Relaxed surfaces of HfSiPa2N2 (Pmmn)

Miller indices refer to the conventional cell with roughly a = 3.6 Å, b = 3.6 Å, c = 88.7 Å. A slab's termination, or an adsorbate's site, needn't be the most stable one. Unless it was free, the lattice is the bulk crystal's, which may come from another functional.

A (001) slab (12 Hf, 24 N, 24 Pa and 12 Si atoms), relaxed in r2SCAN with the first 64 atoms held:
72
Lattice="3.5563 0 0 0 3.5782 0 0 0 102.5387" pbc="T T F"
Si 2.667 2.684 12.73
Hf 0.889 0.895 13.451
Hf 2.667 2.684 15.461
Si 0.889 0.895 16.176
Si 0.889 2.684 17.713
Hf 2.667 0.895 18.431
Hf 0.889 2.684 20.443
Si 2.667 0.895 21.16
Si 2.667 2.684 22.697
Hf 0.889 0.895 23.412
Hf 2.667 2.684 25.422
Si 0.889 0.895 26.143
Si 0.889 2.684 27.686
Hf 2.667 0.895 28.397
Hf 0.889 2.684 30.403
Si 2.667 0.895 31.124
Si 2.667 2.684 32.698
Hf 0.889 0.895 33.423
N 0.889 0.895 35.659
Pa 2.667 2.684 35.667
Pa 0.889 0.895 38.106
N 2.667 2.684 38.073
N 0.889 0.895 40.544
Pa 2.667 2.684 40.534
Pa 0.889 0.895 42.981
N 2.667 2.684 42.972
N 0.889 0.895 45.425
Pa 2.667 2.684 45.42
Pa 0.889 0.895 47.865
N 2.667 2.684 47.862
N 0.889 0.895 50.308
Pa 2.667 2.684 50.307
Pa 0.889 0.895 52.75
N 2.667 2.684 52.75
N 0.889 0.895 55.193
Pa 2.667 2.684 55.193
Pa 0.889 0.895 57.636
N 2.667 2.684 57.637
N 0.889 0.895 60.078
Pa 2.667 2.684 60.079
Pa 0.889 0.895 62.522
N 2.667 2.684 62.523
N 0.889 0.895 64.964
Pa 2.667 2.684 64.965
Pa 0.889 0.895 67.408
N 2.667 2.684 67.409
N 0.889 0.895 69.85
Pa 2.667 2.684 69.851
Pa 0.889 0.895 72.294
N 2.667 2.684 72.294
N 0.889 0.895 74.736
Pa 2.667 2.684 74.737
Pa 0.889 0.895 77.18
N 2.667 2.684 77.179
N 0.889 0.895 79.625
Pa 2.667 2.684 79.622
Pa 0.889 0.895 82.067
N 2.667 2.684 82.062
N 0.889 0.895 84.515
Pa 2.667 2.684 84.506
N 2.667 2.684 86.943
Pa 0.889 0.895 86.953
N 0.889 0.895 89.414
Pa 2.667 2.684 89.381
Si 0.889 2.684 7.733
Hf 2.667 0.895 8.419
Hf 0.889 2.684 10.491
Si 2.667 0.895 11.159
Pa 0.889 0.895 91.812
N 2.667 2.684 91.887
Hf 2.667 2.684 94.125
Si 0.889 0.895 94.763

A (001) slab (12 Hf, 24 N, 24 Pa and 12 Si atoms), relaxed in r2SCAN with the first 64 atoms held:
72
Lattice="3.5563 0 0 0 3.5782 0 0 0 102.5762" pbc="T T F"
Si 2.667 2.684 12.734
Hf 0.889 0.895 13.449
Hf 2.667 2.684 15.459
Si 0.889 0.895 16.18
Si 0.889 2.684 17.723
Hf 2.667 0.895 18.434
Hf 0.889 2.684 20.44
Si 2.667 0.895 21.16
Si 2.667 2.684 22.735
Hf 0.889 0.895 23.46
N 0.889 0.895 25.696
Pa 2.667 2.684 25.704
Pa 0.889 0.895 28.142
N 2.667 2.684 28.11
N 0.889 0.895 30.581
Pa 2.667 2.684 30.571
Pa 0.889 0.895 33.018
N 2.667 2.684 33.008
N 0.889 0.895 35.462
Pa 2.667 2.684 35.457
Pa 0.889 0.895 37.902
N 2.667 2.684 37.899
N 0.889 0.895 40.345
Pa 2.667 2.684 40.344
Pa 0.889 0.895 42.787
N 2.667 2.684 42.787
N 0.889 0.895 45.229
Pa 2.667 2.684 45.23
Pa 0.889 0.895 47.673
N 2.667 2.684 47.674
N 0.889 0.895 50.115
Pa 2.667 2.684 50.116
Pa 0.889 0.895 52.559
N 2.667 2.684 52.56
N 0.889 0.895 55.001
Pa 2.667 2.684 55.002
Pa 0.889 0.895 57.444
N 2.667 2.684 57.445
N 0.889 0.895 59.887
Pa 2.667 2.684 59.887
Pa 0.889 0.895 62.33
N 2.667 2.684 62.331
N 0.889 0.895 64.773
Pa 2.667 2.684 64.773
Pa 0.889 0.895 67.217
N 2.667 2.684 67.215
N 0.889 0.895 69.661
Pa 2.667 2.684 69.659
Pa 0.889 0.895 72.103
N 2.667 2.684 72.098
Pa 2.667 2.684 74.543
N 0.889 0.895 74.552
Pa 0.889 0.895 76.99
N 2.667 2.684 76.98
Pa 2.667 2.684 79.418
N 0.889 0.895 79.45
Pa 0.889 0.895 81.856
N 2.667 2.684 81.864
Hf 2.667 2.684 84.1
Si 0.889 0.895 84.825
Si 0.889 2.684 86.4
Hf 2.667 0.895 87.121
Hf 0.889 2.684 89.126
Si 2.667 0.895 89.837
Si 0.889 2.684 7.734
Hf 2.667 0.895 8.421
Hf 0.889 2.684 10.493
Si 2.667 0.895 11.162
Si 2.667 2.684 91.409
Hf 0.889 0.895 92.083
Hf 2.667 2.684 94.151
Si 0.889 0.895 94.841
